Relaxed structures from a DFT study of these cases:
- the reaction Hf(acnac)2* + Hacnac(g) → Hf(acnac)3* + H* (on O) (acnac = 4-iminopent-2-en-2-olate) at a top Hf atom (originally bonded to 5 O) on bare amorphous HfO2
- a top Hf atom (originally bonded to 5 O) carrying 2 acnac (the surface has 2 H on its O atoms; acnac = 4-iminopent-2-en-2-olate) on bare amorphous HfO2
- a top Hf atom (originally bonded to 5 O) carrying 3 acnac (the surface has 3 H on its O atoms; acnac = 4-iminopent-2-en-2-olate) on bare amorphous HfO2

They can include metastable forms and reference structures, such as a clean host or a free molecule. Learned potentials proposed many of the starting structures, and made any amorphous part.

A slab (C15H33Hf28N3O62), relaxed in r2SCAN+rVV10 with the first 49 atoms held:
141
Lattice="11.0452 0 0 -0.3012 10.8186 0 0 0 30" pbc="T T F"
H 3.936 6.808 6
O 4.147 7.473 6.655
H 0.503 1.544 7.021
H 2.618 3.776 7.005
O 1.034 0.885 7.479
O 1.971 3.436 7.627
H 6.892 8.544 7.691
O 1.544 9.102 7.87
O 9.528 8.735 8.066
Hf 3.057 7.979 8.209
H 4.377 10.627 8.22
O 2.018 6.307 8.3
O 4.565 9.685 8.312
O 6.901 8.257 8.61
Hf -0.088 9.996 8.559
O 10.165 4.413 8.75
Hf 2.333 1.742 8.914
O 4.261 1.958 8.916
Hf 1.026 4.792 8.981
H 6.879 6.044 8.958
O 9.872 0.572 9.287
O 6.962 5.309 9.578
O 7.571 2.533 9.751
Hf 8.725 8.243 9.782
O 1.72 0.124 9.932
Hf 5.617 9.168 10.042
O 1.548 3.061 10.13
Hf 8.717 4.309 10.109
O 3.958 7.954 10.117
Hf 5.618 2.347 10.356
O 9.403 6.454 10.389
O 10.53 9.066 10.431
O 5.564 0.263 10.567
Hf 8.797 1.012 10.78
O 7.66 9.826 10.836
O 0.983 5.385 10.872
O 5.046 4.194 10.951
O 6.887 7.56 10.973
O 9.74 2.813 11.216
Hf 6.206 5.764 11.69
O 1.466 8.172 11.661
Hf 0.733 10.249 11.7
Hf -0.152 6.857 11.828
Hf 0.517 3.438 11.92
O 7.726 4.499 11.956
O 4.279 2.079 12.061
O 6.846 1.814 12.203
Hf 3.387 7.977 12.179
O 5.192 9.052 12.168
O 9.928 0.161 12.272
O 0.991 1.464 12.354
O 4.175 6.103 12.37
O 2.819 10.257 12.496
Hf 5.131 0.286 12.632
O 10.335 5.024 12.591
Hf 7.355 8.708 12.735
Hf 3.991 3.973 12.766
O 9.345 8.111 12.773
O 2.036 4.09 13.194
O 6.738 6.88 13.42
Hf 7.496 3.12 13.592
O 6.657 10.433 13.595
O 5.788 4.402 13.716
O 0.476 9.861 13.702
O 0.328 6.92 13.872
Hf 10.721 1.011 13.968
O 10.957 3.077 14.116
O 3.161 8.292 14.186
O 8.739 1.636 14.386
O 4.448 0.346 14.543
O 8.519 4.699 14.606
Hf 10.511 5.201 14.594
Hf 10.232 8.5 14.708
Hf 2.35 10.011 14.669
O 3.776 3.253 14.78
O 7.956 8.635 14.921
O 1.483 1.108 15.064
Hf 1.814 3.057 15.102
Hf 7.666 6.461 15.145
O 6.349 2.414 15.203
Hf 7.7 10.733 15.243
O 9.694 10.434 15.408
H 3.58 6.317 15.484
O 9.602 6.773 15.683
H 4.786 8.112 15.811
Hf 5.261 4.123 15.909
O 0.943 8.815 15.937
O 0.749 4.582 16.046
Hf 5.126 1.09 16.284
N 3.767 5.783 16.343
H 1.336 8.003 16.281
O 6.581 5.542 16.425
O 6.717 0.053 16.731
O 3.103 10.739 16.746
C 4.699 7.987 16.891
H 2.668 0.293 17.246
O 2.213 2.841 17.151
O 4.877 2.785 17.316
C 4.256 6.609 17.264
H 3.981 8.727 17.257
H -0.007 1.771 17.419
H 3.151 2.883 17.447
H 5.647 8.22 17.382
H 9.162 4.411 17.982
H 9.901 0.055 18.07
Hf 1.012 4.364 18.109
N 10.876 2.438 18.171
N 9.898 5.069 18.222
O 1.183 6.455 18.285
H 1.542 9.11 18.32
H 8.363 0.796 18.537
C 4.454 6.272 18.625
H 7.528 7.123 18.741
H 7.39 5.364 18.786
C 9.419 6.118 18.838
C 9.398 0.627 18.853
O 2.929 4.502 18.897
C 0.505 7.358 18.916
C 10.081 1.943 19.09
C 7.957 6.211 19.164
H 5.094 6.943 19.182
C 10.222 7.213 19.248
C 1.258 8.609 19.249
C 3.813 5.297 19.366
H 9.361 0.03 19.766
H 9.734 8.023 19.773
H 2.182 8.348 19.772
H 0.669 9.295 19.857
O 0.566 4.15 20.159
H 7.835 6.277 20.249
C 9.84 2.602 20.32
C 10.625 3.633 20.804
C 4.116 5.132 20.825
H 9.093 2.178 20.978
H 4.495 4.121 20.99
H 4.844 5.855 21.189
H 3.185 5.218 21.391
H 10.184 5.264 22.081
C 10.396 4.196 22.173
H 9.576 3.705 22.695
H 0.266 4.104 22.762

A slab (C15H33Hf28N3O62), relaxed in r2SCAN+rVV10 with the first 49 atoms held:
141
Lattice="11.0452 0 0 -0.3012 10.8186 0 0 0 30" pbc="T T F"
H 3.936 6.808 6
O 4.147 7.473 6.655
H 0.503 1.544 7.021
H 2.618 3.776 7.005
O 1.034 0.885 7.479
O 1.971 3.436 7.627
H 6.892 8.544 7.691
O 1.544 9.102 7.87
O 9.528 8.735 8.066
Hf 3.057 7.979 8.209
H 4.377 10.627 8.22
O 2.018 6.307 8.3
O 4.565 9.685 8.312
O 6.901 8.257 8.61
Hf -0.088 9.996 8.559
O 10.165 4.413 8.75
Hf 2.333 1.742 8.914
O 4.261 1.958 8.916
Hf 1.026 4.792 8.981
H 6.879 6.044 8.958
O 9.872 0.572 9.287
O 6.962 5.309 9.578
O 7.571 2.533 9.751
Hf 8.725 8.243 9.782
O 1.72 0.124 9.932
Hf 5.617 9.168 10.042
O 1.548 3.061 10.13
Hf 8.717 4.309 10.109
O 3.958 7.954 10.117
Hf 5.618 2.347 10.356
O 9.403 6.454 10.389
O 10.53 9.066 10.431
O 5.564 0.263 10.567
Hf 8.797 1.012 10.78
O 7.66 9.826 10.836
O 0.983 5.385 10.872
O 5.046 4.194 10.951
O 6.887 7.56 10.973
O 9.74 2.813 11.216
Hf 6.206 5.764 11.69
O 1.466 8.172 11.661
Hf 0.733 10.249 11.7
Hf -0.152 6.857 11.828
Hf 0.517 3.438 11.92
O 7.726 4.499 11.956
O 4.279 2.079 12.061
O 6.846 1.814 12.203
Hf 3.387 7.977 12.179
O 5.192 9.052 12.168
O 9.929 0.168 12.277
O 0.985 1.47 12.358
O 4.177 6.098 12.374
O 2.818 10.253 12.491
Hf 5.128 0.285 12.629
O 10.337 5.021 12.59
Hf 7.353 8.71 12.733
Hf 3.991 3.97 12.773
O 9.34 8.11 12.767
O 2.038 4.078 13.2
O 6.73 6.878 13.415
Hf 7.5 3.115 13.591
O 6.656 10.438 13.588
O 5.791 4.385 13.734
O 0.475 9.864 13.702
O 0.326 6.93 13.863
Hf 10.731 1.017 13.983
O -0.081 3.09 14.157
O 3.163 8.289 14.187
O 8.744 1.638 14.377
O 4.439 0.342 14.538
O 8.526 4.692 14.606
Hf 10.523 5.209 14.586
Hf 10.224 8.505 14.701
Hf 2.344 10.005 14.667
O 3.774 3.253 14.794
O 7.947 8.633 14.913
O 1.51 1.117 15.061
Hf 1.812 3.07 15.137
Hf 7.659 6.451 15.129
O 6.36 2.38 15.218
Hf 7.693 10.737 15.238
O 9.685 10.427 15.393
H 3.46 6.228 15.594
O 9.59 6.775 15.67
H 4.805 8.011 15.829
Hf 5.276 4.082 15.923
O 0.933 8.819 15.937
O 0.836 4.713 16.012
Hf 5.113 1.045 16.287
H 1.327 8.016 16.3
O 6.591 5.516 16.417
N 3.736 5.702 16.432
O 6.374 10.787 16.707
O 3.086 10.712 16.755
C 4.712 7.904 16.912
H 2.626 0.288 17.198
H 8.379 2.19 17.234
O 2.229 2.929 17.192
H 3.945 8.614 17.237
O 4.885 2.74 17.333
C 4.316 6.521 17.305
H 5.633 8.202 17.414
H 3.172 2.891 17.474
H 9.397 0.806 17.658
H 9.353 4.999 17.876
O 10.786 2.969 17.991
C 8.844 1.657 18.072
Hf 1.154 4.564 18.074
N 10.144 5.534 18.222
H 8.082 7.919 18.338
O 1.537 6.595 18.385
H 7.665 6.195 18.455
H 2.226 9.197 18.464
C 4.661 6.117 18.615
H 8.064 1.298 18.737
C 9.824 2.57 18.736
C 9.754 6.654 18.765
C 8.294 6.983 18.866
C 0.965 7.581 19.004
O 3.019 4.473 19.095
H 5.439 6.694 19.096
C 10.662 7.622 19.265
C 4.082 5.121 19.383
C 1.866 8.714 19.376
H 10.256 8.5 19.748
H 8.024 7.151 19.913
H 2.743 8.33 19.902
H 1.357 9.457 19.987
C 9.678 2.914 20.073
N 0.633 4.21 20.223
H 8.841 2.497 20.614
H 5.085 3.719 20.599
C 4.716 4.744 20.692
C 10.642 3.646 20.796
H 1.277 4.615 20.894
H 5.546 5.395 20.959
H 3.97 4.745 21.49
C 10.462 3.782 22.282
H 10.051 4.771 22.505
H 9.781 3.034 22.683
H 0.377 3.702 22.796

A slab (C15H33Hf28N3O62), relaxed in r2SCAN+rVV10 with the first 49 atoms held:
141
Lattice="11.0452 0 0 -0.3012 10.8186 0 0 0 30" pbc="T T F"
H 3.936 6.808 6
O 4.147 7.473 6.655
H 0.503 1.544 7.021
H 2.618 3.776 7.005
O 1.034 0.885 7.479
O 1.971 3.436 7.627
H 6.892 8.544 7.691
O 1.544 9.102 7.87
O 9.528 8.735 8.066
Hf 3.057 7.979 8.209
H 4.377 10.627 8.22
O 2.018 6.307 8.3
O 4.565 9.685 8.312
O 6.901 8.257 8.61
Hf -0.088 9.996 8.559
O 10.165 4.413 8.75
Hf 2.333 1.742 8.914
O 4.261 1.958 8.916
Hf 1.026 4.792 8.981
H 6.879 6.044 8.958
O 9.872 0.572 9.287
O 6.962 5.309 9.578
O 7.571 2.533 9.751
Hf 8.725 8.243 9.782
O 1.72 0.124 9.932
Hf 5.617 9.168 10.042
O 1.548 3.061 10.13
Hf 8.717 4.309 10.109
O 3.958 7.954 10.117
Hf 5.618 2.347 10.356
O 9.403 6.454 10.389
O 10.53 9.066 10.431
O 5.564 0.263 10.567
Hf 8.797 1.012 10.78
O 7.66 9.826 10.836
O 0.983 5.385 10.872
O 5.046 4.194 10.951
O 6.887 7.56 10.973
O 9.74 2.813 11.216
Hf 6.206 5.764 11.69
O 1.466 8.172 11.661
Hf 0.733 10.249 11.7
Hf -0.152 6.857 11.828
Hf 0.517 3.438 11.92
O 7.726 4.499 11.956
O 4.279 2.079 12.061
O 6.846 1.814 12.203
Hf 3.387 7.977 12.179
O 5.192 9.052 12.168
O 9.969 0.208 12.265
O 4.188 6.111 12.338
O 1.034 1.505 12.424
O 2.819 10.21 12.486
Hf 5.158 0.309 12.636
O 10.323 5.014 12.603
O 9.337 8.168 12.733
Hf 7.336 8.714 12.736
Hf 3.98 3.952 12.754
O 2.033 4.166 13.231
O 6.743 6.872 13.417
Hf 7.444 3.125 13.612
O 6.68 10.47 13.551
O 5.729 4.385 13.731
O 0.486 9.929 13.719
O 0.254 6.956 13.868
Hf 10.73 1.072 13.972
O -0.028 3.131 14.249
O 3.178 8.196 14.198
O 8.78 1.689 14.334
O 4.448 0.232 14.524
O 3.783 2.944 14.636
Hf 10.409 5.238 14.616
Hf 2.411 9.895 14.621
O 8.395 4.706 14.699
Hf 10.16 8.524 14.665
O 7.912 8.684 14.893
O 6.331 2.269 15.118
O 1.554 1.191 15.189
Hf 1.901 3.368 15.21
Hf 7.5 6.461 15.196
Hf 7.693 10.8 15.211
O 9.694 10.482 15.393
O 9.471 6.821 15.637
Hf 5.034 4.049 15.904
O 0.929 8.795 15.899
O 0.732 4.919 16.033
H 1.361 7.939 16.029
H 1.435 0.938 16.113
Hf 5.141 1.01 16.263
O 3.186 4.705 16.308
O 6.151 5.689 16.354
O 6.761 0.021 16.735
O 3.152 10.526 16.669
H 3.649 6.854 16.773
H 5.013 8.585 17.01
O 4.957 2.658 17.302
O 1.637 2.833 17.344
H 0.815 0.015 17.509
H 2.787 10.186 17.49
H 10.654 1.29 17.662
N 3.139 6.906 17.652
H 9.911 9.069 17.838
Hf 1.737 5.193 17.881
H 0.655 7.846 17.852
N 0.277 6.92 18.026
C 0.498 0.863 18.13
H 8.348 8.254 18.054
C 4.993 8.401 18.084
C 1.548 1.927 18.288
H 5.826 7.729 18.318
H 8.868 2.749 18.406
C 10.063 6.98 18.359
C 9.376 8.317 18.42
C 3.725 7.723 18.506
H 5.166 9.338 18.612
C 9.291 5.842 18.7
O 0.03 4.308 18.76
C 9.826 4.586 18.89
H 8.229 5.978 18.863
H 0.227 0.448 19.1
N 3.252 4.111 19.163
C 8.94 3.432 19.258
C 2.361 1.919 19.385
H 7.933 3.751 19.519
H 4.006 4.717 19.474
H 9.321 8.659 19.458
C 3.336 2.923 19.669
C 3.272 7.926 19.823
O 1.834 6.064 19.923
H 5.225 2.037 19.975
H 2.275 1.088 20.074
H 9.383 2.873 20.085
H 3.763 8.688 20.414
C 2.355 7.085 20.459
C 4.472 2.555 20.574
H 4.935 3.437 21.018
H 4.147 1.881 21.367
C 1.967 7.339 21.89
H 0.888 7.498 21.938
H 2.478 8.2 22.318
H 2.181 6.452 22.488

A slab (C15H33Hf28N3O62), relaxed in r2SCAN+rVV10 with the first 49 atoms held:
141
Lattice="11.0452 0 0 -0.3012 10.8186 0 0 0 30" pbc="T T F"
H 3.936 6.808 6
O 4.147 7.473 6.655
H 0.503 1.544 7.021
H 2.618 3.776 7.005
O 1.034 0.885 7.479
O 1.971 3.436 7.627
H 6.892 8.544 7.691
O 1.544 9.102 7.87
O 9.528 8.735 8.066
Hf 3.057 7.979 8.209
H 4.377 10.627 8.22
O 2.018 6.307 8.3
O 4.565 9.685 8.312
O 6.901 8.257 8.61
Hf -0.088 9.996 8.559
O 10.165 4.413 8.75
Hf 2.333 1.742 8.914
O 4.261 1.958 8.916
Hf 1.026 4.792 8.981
H 6.879 6.044 8.958
O 9.872 0.572 9.287
O 6.962 5.309 9.578
O 7.571 2.533 9.751
Hf 8.725 8.243 9.782
O 1.72 0.124 9.932
Hf 5.617 9.168 10.042
O 1.548 3.061 10.13
Hf 8.717 4.309 10.109
O 3.958 7.954 10.117
Hf 5.618 2.347 10.356
O 9.403 6.454 10.389
O 10.53 9.066 10.431
O 5.564 0.263 10.567
Hf 8.797 1.012 10.78
O 7.66 9.826 10.836
O 0.983 5.385 10.872
O 5.046 4.194 10.951
O 6.887 7.56 10.973
O 9.74 2.813 11.216
Hf 6.206 5.764 11.69
O 1.466 8.172 11.661
Hf 0.733 10.249 11.7
Hf -0.152 6.857 11.828
Hf 0.517 3.438 11.92
O 7.726 4.499 11.956
O 4.279 2.079 12.061
O 6.846 1.814 12.203
Hf 3.387 7.977 12.179
O 5.192 9.052 12.168
O 9.945 0.206 12.297
O 4.185 6.109 12.344
O 1.002 1.492 12.37
O 2.821 10.257 12.477
Hf 5.127 0.286 12.609
O 10.32 5.018 12.592
Hf 3.965 3.946 12.736
O 9.34 8.149 12.735
Hf 7.346 8.723 12.724
O 2.034 4.113 13.229
O 6.754 6.876 13.409
Hf 7.46 3.13 13.616
O 6.67 10.461 13.57
O 5.728 4.401 13.726
O 0.488 9.894 13.709
O 0.262 6.945 13.868
Hf 10.806 1.071 14.025
O -0.052 3.133 14.217
O 3.17 8.282 14.174
O 8.753 1.692 14.384
O 4.48 0.288 14.523
O 3.824 2.941 14.611
Hf 10.449 5.215 14.599
O 8.417 4.723 14.684
Hf 10.194 8.522 14.657
Hf 2.373 9.981 14.659
O 7.945 8.653 14.889
O 1.574 1.203 15.112
Hf 1.898 3.214 15.192
Hf 7.541 6.487 15.174
Hf 7.74 10.77 15.202
O 6.339 2.449 15.303
O 9.706 10.453 15.392
O 9.522 6.806 15.71
Hf 5.046 4.117 15.82
O 0.917 8.899 15.908
O 0.787 4.876 15.981
Hf 5.154 1 16.219
O 6.171 5.719 16.312
O 3.186 4.554 16.372
H 1.214 8.192 16.495
O 6.761 0.038 16.697
O 3.361 10.374 16.675
H 10.832 6.906 17.075
H 3.229 7.362 17.173
H 7.962 3.129 17.287
O 4.843 2.661 17.412
H 1.04 10.754 17.414
O 1.551 2.804 17.501
H 2.912 10.13 17.485
H 4.993 8.555 17.58
H 10.182 9.312 17.677
Hf 1.71 5.023 17.878
N 3.243 6.694 17.943
N 0.425 6.883 17.871
C 0.74 1.887 17.995
H 4.138 2.993 18.026
C 10.456 2.079 18.242
H 9.05 8.072 18.203
C 1.347 0.563 18.309
C 8.322 3.385 18.29
C 9.82 3.353 18.287
N 10.529 4.437 18.36
H 9.948 5.264 18.44
H 9.87 1.215 18.531
H 6.239 7.723 18.536
C 5.193 8.033 18.516
C 9.927 8.65 18.509
H 2.374 0.726 18.642
H 7.927 4.368 18.555
C 4.289 6.849 18.7
C 0.017 7.708 18.816
H 7.91 2.635 18.968
O 3.325 4.08 19.019
H 0.793 0.053 19.094
H 5.051 8.737 19.342
H 9.654 9.252 19.374
C 4.651 5.918 19.721
C 4.209 4.62 19.804
O 1.512 5.558 19.962
C 0.542 7.698 20.121
H 5.226 2.816 20.291
H 5.453 6.212 20.386
C 1.225 6.601 20.635
C 4.799 3.679 20.81
H 0.247 8.484 20.803
H 5.57 4.147 21.419
H 4.002 3.301 21.455
H 2.7 6.438 22.145
C 1.616 6.559 22.083
H 1.169 5.681 22.553
H 1.318 7.455 22.624

A slab (C15H33Hf28N3O62), relaxed in r2SCAN+rVV10 with the first 49 atoms held:
141
Lattice="11.0452 0 0 -0.3012 10.8186 0 0 0 30" pbc="T T F"
H 3.936 6.808 6
O 4.147 7.473 6.655
H 0.503 1.544 7.021
H 2.618 3.776 7.005
O 1.034 0.885 7.479
O 1.971 3.436 7.627
H 6.892 8.544 7.691
O 1.544 9.102 7.87
O 9.528 8.735 8.066
Hf 3.057 7.979 8.209
H 4.377 10.627 8.22
O 2.018 6.307 8.3
O 4.565 9.685 8.312
O 6.901 8.257 8.61
Hf -0.088 9.996 8.559
O 10.165 4.413 8.75
Hf 2.333 1.742 8.914
O 4.261 1.958 8.916
Hf 1.026 4.792 8.981
H 6.879 6.044 8.958
O 9.872 0.572 9.287
O 6.962 5.309 9.578
O 7.571 2.533 9.751
Hf 8.725 8.243 9.782
O 1.72 0.124 9.932
Hf 5.617 9.168 10.042
O 1.548 3.061 10.13
Hf 8.717 4.309 10.109
O 3.958 7.954 10.117
Hf 5.618 2.347 10.356
O 9.403 6.454 10.389
O 10.53 9.066 10.431
O 5.564 0.263 10.567
Hf 8.797 1.012 10.78
O 7.66 9.826 10.836
O 0.983 5.385 10.872
O 5.046 4.194 10.951
O 6.887 7.56 10.973
O 9.74 2.813 11.216
Hf 6.206 5.764 11.69
O 1.466 8.172 11.661
Hf 0.733 10.249 11.7
Hf -0.152 6.857 11.828
Hf 0.517 3.438 11.92
O 7.726 4.499 11.956
O 4.279 2.079 12.061
O 6.846 1.814 12.203
Hf 3.387 7.977 12.179
O 5.192 9.052 12.168
O 9.952 0.194 12.28
O 1.009 1.47 12.342
O 4.172 6.131 12.39
Hf 5.162 0.299 12.641
O 10.317 5.039 12.592
O 2.828 10.167 12.577
O 9.349 8.139 12.747
Hf 7.361 8.714 12.73
Hf 3.992 3.919 12.801
O 2.075 4.115 13.248
O 6.756 6.878 13.407
O 6.681 10.461 13.543
Hf 7.502 3.135 13.592
O 5.753 4.399 13.743
O 0.471 9.892 13.707
O 0.304 6.951 13.866
Hf 10.77 1.074 13.999
O 0.001 3.148 14.092
O 8.79 1.695 14.308
O 3.173 8.208 14.297
O 4.477 0.216 14.542
Hf 10.482 5.225 14.6
O 8.464 4.727 14.667
Hf 10.193 8.53 14.676
Hf 2.288 10.16 14.734
O 3.816 2.933 14.756
H 2.997 7.412 14.811
O 7.936 8.675 14.892
O 1.624 1.146 15.015
O 6.396 2.323 15.127
Hf 7.988 0.013 15.192
Hf 7.604 6.505 15.167
Hf 1.838 3.171 15.255
O 9.667 10.467 15.37
O 9.568 6.82 15.693
Hf 5.151 4.162 15.88
O 0.932 8.923 15.902
O 0.837 4.886 16.006
Hf 5.13 1.133 16.222
O 3.387 4.966 16.265
O 6.307 5.748 16.357
O 10.843 2.433 16.476
O 6.681 0.041 16.667
H 1.044 8.357 16.683
O 3.159 10.629 16.743
H 5.319 8.653 16.991
H 8.51 1.978 17.172
O 5.06 2.797 17.333
H 3.084 8.046 17.424
H 2.471 10.756 17.405
C 10.61 1.832 17.547
N 2.304 2.855 17.49
H 9.874 9.065 17.496
H 3.311 2.988 17.645
Hf 1.983 5.41 17.658
H 9.05 0.394 17.82
C 9.187 1.478 17.867
O 0.683 7.079 17.921
N 3.31 7.177 17.906
C 5.406 8.382 18.043
H 6.454 8.193 18.273
C 1.865 1.98 18.409
C 4.546 7.199 18.353
C 0.571 1.489 18.477
C 10.187 8.786 18.505
C 10.639 7.361 18.564
H 5.082 9.255 18.614
H -0.022 9.445 18.747
H 8.915 1.769 18.883
N 0.382 4.607 19.01
H 3.83 1.498 19.15
C 5.093 6.174 19.154
H 9.363 8.972 19.192
H 0.296 0.879 19.329
H 0.474 3.624 19.253
O 3.157 4.844 19.316
C 9.928 6.449 19.307
H 6.129 6.273 19.445
C 2.806 1.593 19.516
C 10.317 5.103 19.491
C 4.391 5.089 19.624
H 8.466 4.067 19.719
H 9.023 6.785 19.794
H 2.497 0.671 20.01
H 5.26 3.197 19.979
H 2.819 2.401 20.252
C 9.384 4.238 20.29
H 9.834 3.274 20.529
C 5.05 4.109 20.544
H 5.986 4.498 20.944
H 9.098 4.738 21.217
H 4.381 3.854 21.367

A slab (C15H33Hf28N3O62), relaxed in r2SCAN+rVV10 with the first 49 atoms held:
141
Lattice="11.0452 0 0 -0.3012 10.8186 0 0 0 30" pbc="T T F"
H 3.936 6.808 6
O 4.147 7.473 6.655
H 0.503 1.544 7.021
H 2.618 3.776 7.005
O 1.034 0.885 7.479
O 1.971 3.436 7.627
H 6.892 8.544 7.691
O 1.544 9.102 7.87
O 9.528 8.735 8.066
Hf 3.057 7.979 8.209
H 4.377 10.627 8.22
O 2.018 6.307 8.3
O 4.565 9.685 8.312
O 6.901 8.257 8.61
Hf -0.088 9.996 8.559
O 10.165 4.413 8.75
Hf 2.333 1.742 8.914
O 4.261 1.958 8.916
Hf 1.026 4.792 8.981
H 6.879 6.044 8.958
O 9.872 0.572 9.287
O 6.962 5.309 9.578
O 7.571 2.533 9.751
Hf 8.725 8.243 9.782
O 1.72 0.124 9.932
Hf 5.617 9.168 10.042
O 1.548 3.061 10.13
Hf 8.717 4.309 10.109
O 3.958 7.954 10.117
Hf 5.618 2.347 10.356
O 9.403 6.454 10.389
O 10.53 9.066 10.431
O 5.564 0.263 10.567
Hf 8.797 1.012 10.78
O 7.66 9.826 10.836
O 0.983 5.385 10.872
O 5.046 4.194 10.951
O 6.887 7.56 10.973
O 9.74 2.813 11.216
Hf 6.206 5.764 11.69
O 1.466 8.172 11.661
Hf 0.733 10.249 11.7
Hf -0.152 6.857 11.828
Hf 0.517 3.438 11.92
O 7.726 4.499 11.956
O 4.279 2.079 12.061
O 6.846 1.814 12.203
Hf 3.387 7.977 12.179
O 5.192 9.052 12.168
O 9.979 0.2 12.248
O 1.029 1.49 12.349
O 4.187 6.125 12.405
O 10.331 5.026 12.616
O 2.818 10.163 12.575
Hf 5.174 0.307 12.659
O 9.341 8.154 12.734
Hf 7.358 8.705 12.741
Hf 4.017 3.918 12.786
O 2.09 4.11 13.213
O 6.746 6.855 13.412
O 6.697 10.464 13.516
Hf 7.499 3.121 13.6
O 0.449 9.912 13.712
O 5.758 4.346 13.809
O 0.258 6.972 13.88
Hf 10.783 1.066 13.976
O 0.009 3.138 14.191
O 8.863 1.758 14.286
O 3.108 8.2 14.292
O 4.449 0.188 14.546
Hf 10.434 5.251 14.631
O 3.85 2.92 14.707
O 8.406 4.727 14.721
Hf 10.129 8.548 14.69
Hf 2.264 10.165 14.738
H 2.904 7.416 14.816
O 7.901 8.675 14.877
O 6.487 1.989 15.02
O 1.588 1.183 15.066
Hf 7.932 0.118 15.181
Hf 1.896 3.238 15.174
Hf 7.528 6.514 15.204
O 9.617 10.507 15.36
O 9.499 6.833 15.696
Hf 5.027 4.171 15.919
O 0.879 8.94 15.911
O 0.807 4.865 15.961
Hf 5.155 1.039 16.257
O 3.247 4.843 16.313
O 6.171 5.792 16.392
H 1.159 8.213 16.479
O 3.154 10.595 16.723
O 6.401 10.769 16.734
H 0.708 0.369 17.202
O 5.144 2.745 17.252
O 1.782 2.886 17.329
H 2.611 10.499 17.511
H 8.25 4.508 17.832
Hf 1.76 5.114 17.838
H 4.164 6.666 17.837
H 10.651 1.551 17.875
O 0.581 6.892 17.886
C 0.529 1 18.076
H 10.006 9.102 18.071
N 3.211 6.81 18.17
H 4.891 8.921 18.179
C 1.622 1.989 18.275
O 10.856 4.261 18.328
H 8.586 2.949 18.559
C 0.611 7.907 18.676
C 8.555 4.023 18.764
C 3.065 7.964 18.783
H 0.395 0.376 18.957
C 10.327 8.536 18.953
N 3.438 4.109 19.069
H 9.595 7.746 19.122
C 4.286 8.791 19.078
C 9.92 4.51 19.159
H 4.29 4.635 19.243
C 1.792 8.445 19.173
C 2.425 1.981 19.384
H 7.801 4.219 19.525
H 4.028 9.778 19.465
C 3.475 2.93 19.603
H 5.314 1.908 19.827
H 4.906 8.281 19.82
H 10.356 9.209 19.808
H 1.739 9.346 19.77
H 2.307 1.175 20.098
N 1.425 5.467 20.081
C 4.636 2.5 20.447
C 10.117 5.159 20.369
H 2.255 5.734 20.6
H 5.193 3.355 20.831
C 0.353 5.532 20.829
H 9.276 5.289 21.036
H 4.31 1.879 21.282
C 0.458 6.009 22.253
H 10.796 6.822 22.43
H 1.462 6.366 22.484
H 0.2 5.205 22.946
